Relaxed surfaces of BeZn3Te4 (R3m)

Miller indices refer to the conventional cell with roughly a = 4.2 Å, c = 41.3 Å. A slab's termination, or an adsorbate's site, needn't be the most stable one. Unless it was free, the lattice is the bulk crystal's, which may come from another functional.

A (11-20) slab (5 Be, 20 Te and 15 Zn atoms), relaxed in r2SCAN+rVV10:
40
Lattice="7.3139 0 0 2.438 13.8268 0 0 0 22.7054" pbc="T T F"
Te 2.392 6.042 6.823
Te 7.28 2.417 6.889
Te 4.833 9.625 6.853
Te 7.35 13.169 7.237
Zn 2.153 3.586 7.56
Zn 4.596 7.154 7.552
Zn 7.036 10.656 7.656
Be 7.072 0.233 7.8
Zn 6.206 3.315 9.115
Zn 1.354 6.829 9.102
Zn 3.795 10.415 9.138
Te 3.732 2.451 9.243
Te 6.186 5.959 9.195
Te 8.659 9.465 9.236
Be 3.743 0.007 9.288
Te 3.759 13.068 9.335
Be 0.066 -0.001 11.353
Te 7.361 2.459 11.353
Zn 2.511 3.384 11.353
Te 2.5 6.003 11.353
Zn 4.987 6.865 11.353
Te 4.963 9.512 11.353
Zn 7.429 10.422 11.353
Te 7.386 13.083 11.353
Be 3.743 0.007 13.418
Te 3.759 13.068 13.371
Te 3.732 2.451 13.462
Te 6.186 5.959 13.51
Te 8.659 9.465 13.47
Zn 6.206 3.315 13.59
Zn 1.354 6.829 13.604
Zn 3.795 10.415 13.567
Be 7.072 0.233 14.905
Zn 7.036 10.656 15.049
Zn 2.153 3.586 15.145
Zn 4.596 7.154 15.153
Te 7.35 13.169 15.469
Te 7.28 2.417 15.816
Te 2.392 6.042 15.882
Te 4.833 9.625 15.852

A (1 0 -1 16) slab (5 Be, 20 Te and 15 Zn atoms), relaxed in r2SCAN+rVV10 with the first 8 atoms held:
40
Lattice="4.2227 0 0 0 23.9078 0 0 0 22.9573" pbc="T T F"
Te 0 7.526 11.446
Zn 2.111 9.058 11.392
Te 0 13.564 11.36
Te 0 1.496 11.521
Zn 2.111 3.026 11.47
Be 2.111 14.98 11.471
Zn 2.111 20.904 11.544
Te 0 19.372 11.597
Te 0 1.289 6.975
Te 0 19.186 7.023
Te 0 13.19 7.132
Te 0 7.845 7.213
Zn 2.111 2.553 7.681
Zn 2.111 14.47 7.788
Zn 2.111 20.43 7.753
Be 2.111 8.87 7.874
Zn 0 6.125 9.199
Zn 0 0.056 9.287
Te 2.111 4.552 9.288
Be 0 12.09 9.32
Zn 0 17.964 9.346
Te 2.111 10.728 9.361
Te 2.111 22.396 9.409
Te 2.111 16.395 9.478
Te 2.111 16.507 13.409
Te 2.111 10.568 13.549
Be 0 17.878 13.538
Te 2.111 4.578 13.59
Zn 0 12.137 13.618
Zn 0 6.146 13.721
Te 2.111 22.362 13.749
Zn 0 0.038 13.791
Be 2.111 20.36 15.044
Zn 2.111 8.651 15.25
Zn 2.111 14.629 15.17
Zn 2.111 2.635 15.266
Te 0 19.248 15.569
Te 0 13.406 15.925
Te 0 1.404 16.028
Te 0 7.417 16.01

A (11-23) slab (5 Be, 20 Te and 15 Zn atoms), relaxed in r2SCAN+rVV10 with the first 16 atoms held:
40
Lattice="7.3139 0 0 -1.219 13.9871 0 0 0 24.3" pbc="T T F"
Te 3.657 1.491 10.233
Zn 6.095 2.409 10.373
Te 6.095 5 10.769
Zn 1.219 5.916 10.909
Te 1.219 8.508 11.304
Zn 3.657 9.428 11.445
Te 3.657 12.03 11.842
Be 6.095 12.75 11.952
Te 0 1.172 12.32
Zn 2.438 2.091 12.46
Te 2.438 4.681 12.856
Zn 4.876 5.597 12.996
Te 4.876 8.189 13.391
Zn 0 9.109 13.532
Te 0 11.711 13.929
Be 2.438 12.431 14.039
Te 1.073 9.205 6.824
Zn 3.143 10.199 7.754
Te 3.637 12.735 7.822
Te -0.148 1.836 8.026
Te 2.183 5.437 8.48
Be 5.775 13.508 8.541
Zn 2.033 2.905 8.816
Zn 0.126 9.651 9.108
Te 4.888 8.842 9.195
Zn 4.413 6.321 9.284
Te 0.027 12.266 9.885
Be 2.427 13.052 9.901
Te 3.646 0.888 14.448
Zn 6.169 1.655 14.612
Te 6.274 4.331 14.867
Zn 1.433 5.501 15.165
Zn 3.26 9.102 15.155
Be 5.735 12.436 15.562
Te 1.054 7.982 15.749
Te 3.585 11.499 15.993
Zn 1.989 1.695 16.233
Zn 4.37 4.267 16.4
Te 7.129 0.49 16.777
Te 2.155 4.049 17.379

A (1 0 -1 10) slab (4 Be, 16 Te and 12 Zn atoms), relaxed in r2SCAN+rVV10 with the first 16 atoms held:
32
Lattice="4.2227 0 0 0 18.433 0 0 0 24.2234" pbc="T T F"
Te 2.111 1.538 9.873
Te 0 10.616 9.995
Zn 0 3.043 10.172
Zn 2.111 12.119 10.295
Te 2.111 7.435 11.175
Te 0 16.503 11.305
Be 0 8.788 11.607
Zn 2.111 18.004 11.607
Te 0 3.957 12.616
Te 2.111 13.034 12.739
Zn 2.111 5.461 12.915
Zn 0 14.538 13.038
Te 0 9.854 13.918
Te 2.111 0.489 14.049
Zn 0 1.99 14.35
Be 2.111 11.206 14.35
Te 0 17.265 6.945
Te 2.111 7.972 7.027
Zn 0 9.039 7.936
Zn 2.111 18.298 7.888
Te 2.111 13.862 8.415
Te 0 5.018 8.537
Be 2.111 6.27 8.813
Zn 0 15.319 8.754
Zn 0 7.688 15.186
Zn 2.111 16.707 15.235
Te 2.111 6.32 15.562
Te 0 15.367 15.738
Be 0 13.089 16.43
Zn 2.111 3.949 16.593
Te 2.111 11.939 16.701
Te 0 2.609 16.98
